Relaxed structures from a DFT study of interstitial H at the prismatic ⟨a⟩ edge dislocation in Ti (P63/mmc)

They can include metastable forms and reference structures, such as a clean host or a free molecule. Learned potentials proposed many of the starting structures, and made any amorphous part.

The defect in the perfect supercell (HTi256), relaxed in PBEsol with the first 38 atoms held:
257
Lattice="23.2114 0 0 11.6057 20.1017 0 0 0 9.1859" pbc="T T T"
Ti 11.606 1.675 0
Ti 11.606 6.701 0
Ti 10.155 9.213 0
Ti 13.056 9.213 0
Ti 17.409 11.726 0
Ti 29.014 11.726 0
Ti 21.761 14.239 0
Ti 24.662 14.239 0
Ti 23.212 16.751 0
Ti 11.606 3.35 2.297
Ti 11.606 8.376 2.297
Ti 7.254 10.888 2.297
Ti 15.958 10.888 2.297
Ti 20.31 13.401 2.297
Ti 23.212 13.401 2.297
Ti 26.113 13.401 2.297
Ti 21.761 15.914 2.297
Ti 24.662 15.914 2.297
Ti 23.212 18.427 2.297
Ti 11.606 1.675 4.593
Ti 11.606 6.701 4.593
Ti 10.155 9.213 4.593
Ti 13.056 9.213 4.593
Ti 17.409 11.726 4.593
Ti 29.014 11.726 4.593
Ti 21.761 14.239 4.593
Ti 24.662 14.239 4.593
Ti 23.212 16.751 4.593
Ti 11.606 3.35 6.889
Ti 11.606 8.376 6.889
Ti 7.254 10.888 6.889
Ti 15.958 10.888 6.889
Ti 20.31 13.401 6.889
Ti 23.212 13.401 6.889
Ti 26.113 13.401 6.889
Ti 21.761 15.914 6.889
Ti 24.662 15.914 6.889
Ti 23.212 18.427 6.889
Ti 8.709 1.676 0
Ti 14.504 1.676 0
Ti 4.354 4.189 0.003
Ti 7.256 4.188 0
Ti 10.158 4.189 0
Ti 13.058 4.189 0
Ti 15.958 4.189 0
Ti 18.86 4.189 0.003
Ti 5.804 6.702 0
Ti 8.705 6.701 0
Ti 14.508 6.701 0
Ti 17.409 6.702 0
Ti 23.212 6.706 0.001
Ti 7.256 9.214 0
Ti 15.957 9.214 0
Ti 18.858 9.217 0
Ti 21.762 9.214 0
Ti 24.663 9.214 0
Ti 27.567 9.217 0
Ti 8.706 11.726 0
Ti 11.607 11.726 0
Ti 14.508 11.725 0
Ti 20.31 11.727 0
Ti 23.212 11.727 0
Ti 26.114 11.727 0
Ti 10.156 14.238 -0.001
Ti 13.058 14.238 0
Ti 15.961 14.235 0
Ti 18.86 14.238 0
Ti 27.565 14.239 0
Ti 30.465 14.235 0
Ti 11.607 16.75 0.003
Ti 17.41 16.751 0
Ti 20.311 16.752 0
Ti 26.114 16.752 0.001
Ti 29.015 16.752 0
Ti 15.963 19.262 0.001
Ti 18.862 19.265 0
Ti 21.763 19.265 0
Ti 24.664 19.265 0
Ti 27.565 19.265 0
Ti 30.463 19.262 0
H 23.211 1.675 1.843
Ti 1.522 0.796 2.329
Ti 4.374 0.839 2.296
Ti 7.259 0.838 2.297
Ti 10.156 0.837 2.296
Ti 13.053 0.837 2.296
Ti 15.949 0.839 2.296
Ti 18.834 0.838 2.296
Ti 21.689 0.795 2.329
Ti 2.902 3.35 2.3
Ti 5.804 3.349 2.297
Ti 17.407 3.35 2.298
Ti 8.706 3.351 2.296
Ti 14.506 3.351 2.296
Ti 20.308 3.351 2.299
Ti 23.21 3.433 2.329
Ti 4.351 5.864 2.298
Ti 7.252 5.862 2.297
Ti 10.154 5.863 2.297
Ti 13.055 5.863 2.296
Ti 15.957 5.863 2.296
Ti 18.857 5.864 2.298
Ti 21.746 5.882 2.296
Ti 24.674 5.882 2.296
Ti 5.803 8.376 2.296
Ti 8.704 8.375 2.297
Ti 14.506 8.376 2.297
Ti 17.406 8.376 2.296
Ti 20.304 8.381 2.296
Ti 23.211 8.385 2.296
Ti 26.117 8.381 2.297
Ti 10.154 10.887 2.297
Ti 13.056 10.887 2.297
Ti 18.857 10.89 2.296
Ti 21.759 10.891 2.296
Ti 24.663 10.891 2.296
Ti 27.564 10.89 2.296
Ti 8.704 13.399 2.297
Ti 11.605 13.4 2.296
Ti 14.507 13.398 2.297
Ti 17.409 13.398 2.296
Ti 29.013 13.398 2.296
Ti 10.154 15.912 2.298
Ti 13.056 15.912 2.298
Ti 15.96 15.906 2.297
Ti 18.861 15.91 2.296
Ti 27.562 15.911 2.297
Ti 30.462 15.906 2.296
Ti 11.605 18.424 2.3
Ti 14.518 18.403 2.296
Ti 17.417 18.421 2.296
Ti 20.313 18.426 2.296
Ti 26.11 18.426 2.296
Ti 29.006 18.421 2.297
Ti 31.905 18.405 2.297
Ti 2.917 1.678 4.601
Ti 5.811 1.676 4.596
Ti 8.709 1.676 4.593
Ti 14.504 1.676 4.593
Ti 17.402 1.677 4.595
Ti 20.296 1.68 4.598
Ti 23.214 1.677 4.633
Ti 4.357 4.19 4.595
Ti 7.257 4.188 4.594
Ti 10.157 4.189 4.593
Ti 13.058 4.189 4.593
Ti 15.958 4.189 4.594
Ti 18.859 4.19 4.595
Ti 21.752 4.199 4.6
Ti 24.674 4.2 4.6
Ti 5.805 6.703 4.594
Ti 8.705 6.701 4.593
Ti 14.507 6.702 4.593
Ti 17.408 6.702 4.594
Ti 20.307 6.708 4.595
Ti 23.213 6.696 4.583
Ti 26.117 6.707 4.596
Ti 7.256 9.214 4.593
Ti 15.957 9.214 4.593
Ti 18.858 9.217 4.593
Ti 21.761 9.213 4.593
Ti 24.664 9.213 4.593
Ti 27.567 9.217 4.593
Ti 8.706 11.726 4.593
Ti 11.607 11.725 4.593
Ti 14.508 11.725 4.593
Ti 20.31 11.727 4.593
Ti 23.212 11.726 4.592
Ti 26.114 11.727 4.593
Ti 10.156 14.238 4.594
Ti 13.058 14.237 4.594
Ti 15.961 14.235 4.593
Ti 18.86 14.238 4.593
Ti 27.565 14.239 4.593
Ti 30.465 14.235 4.593
Ti 11.607 16.75 4.596
Ti 14.512 16.745 4.595
Ti 31.913 16.745 4.595
Ti 17.409 16.751 4.593
Ti 20.31 16.752 4.593
Ti 26.115 16.752 4.593
Ti 29.017 16.752 4.593
Ti 33.365 19.25 4.6
Ti 13.062 19.251 4.599
Ti 15.956 19.267 4.583
Ti 18.861 19.266 4.593
Ti 21.763 19.265 4.593
Ti 24.664 19.265 4.593
Ti 27.566 19.266 4.593
Ti 30.472 19.268 4.583
Ti 1.458 0.831 6.894
Ti 4.36 0.832 6.889
Ti 7.258 0.837 6.89
Ti 10.155 0.837 6.889
Ti 13.054 0.837 6.889
Ti 15.951 0.838 6.89
Ti 18.85 0.832 6.889
Ti 21.75 0.832 6.892
Ti 2.899 3.348 6.894
Ti 5.801 3.349 6.891
Ti 8.704 3.349 6.889
Ti 14.507 3.35 6.889
Ti 17.41 3.35 6.891
Ti 20.313 3.347 6.896
Ti 23.212 3.36 6.893
Ti 4.349 5.861 6.891
Ti 7.252 5.862 6.889
Ti 10.154 5.863 6.89
Ti 13.055 5.863 6.89
Ti 15.957 5.863 6.889
Ti 18.86 5.861 6.891
Ti 21.759 5.873 6.888
Ti 24.661 5.873 6.889
Ti 5.802 8.376 6.889
Ti 8.704 8.374 6.889
Ti 14.506 8.375 6.89
Ti 17.408 8.376 6.89
Ti 20.306 8.38 6.891
Ti 23.211 8.376 6.886
Ti 26.115 8.38 6.89
Ti 10.154 10.887 6.89
Ti 13.056 10.888 6.89
Ti 18.858 10.89 6.889
Ti 21.76 10.889 6.889
Ti 24.661 10.889 6.889
Ti 27.563 10.889 6.889
Ti 8.703 13.4 6.889
Ti 11.605 13.4 6.889
Ti 14.507 13.4 6.89
Ti 17.409 13.399 6.889
Ti 29.013 13.399 6.889
Ti 10.155 15.915 6.891
Ti 13.056 15.914 6.891
Ti 15.96 15.908 6.89
Ti 18.86 15.913 6.889
Ti 27.562 15.913 6.889
Ti 30.462 15.908 6.891
Ti 11.607 18.429 6.896
Ti 14.515 18.42 6.888
Ti 17.409 18.425 6.887
Ti 20.311 18.425 6.889
Ti 26.112 18.425 6.889
Ti 29.014 18.426 6.887
Ti 31.907 18.419 6.888
Ti 23.21 1.675 9.142
Ti 2.915 1.669 9.18
Ti 5.81 1.675 9.184
Ti 17.404 1.676 9.183
Ti 20.299 1.668 9.18
Ti 21.764 4.204 9.18
Ti 24.664 4.202 9.181
Ti 20.308 6.707 9.184
Ti 26.117 6.707 9.184
Ti 14.511 16.747 9.183
Ti 31.914 16.747 9.184
Ti 13.072 19.258 9.181
Ti 33.355 19.258 9.179
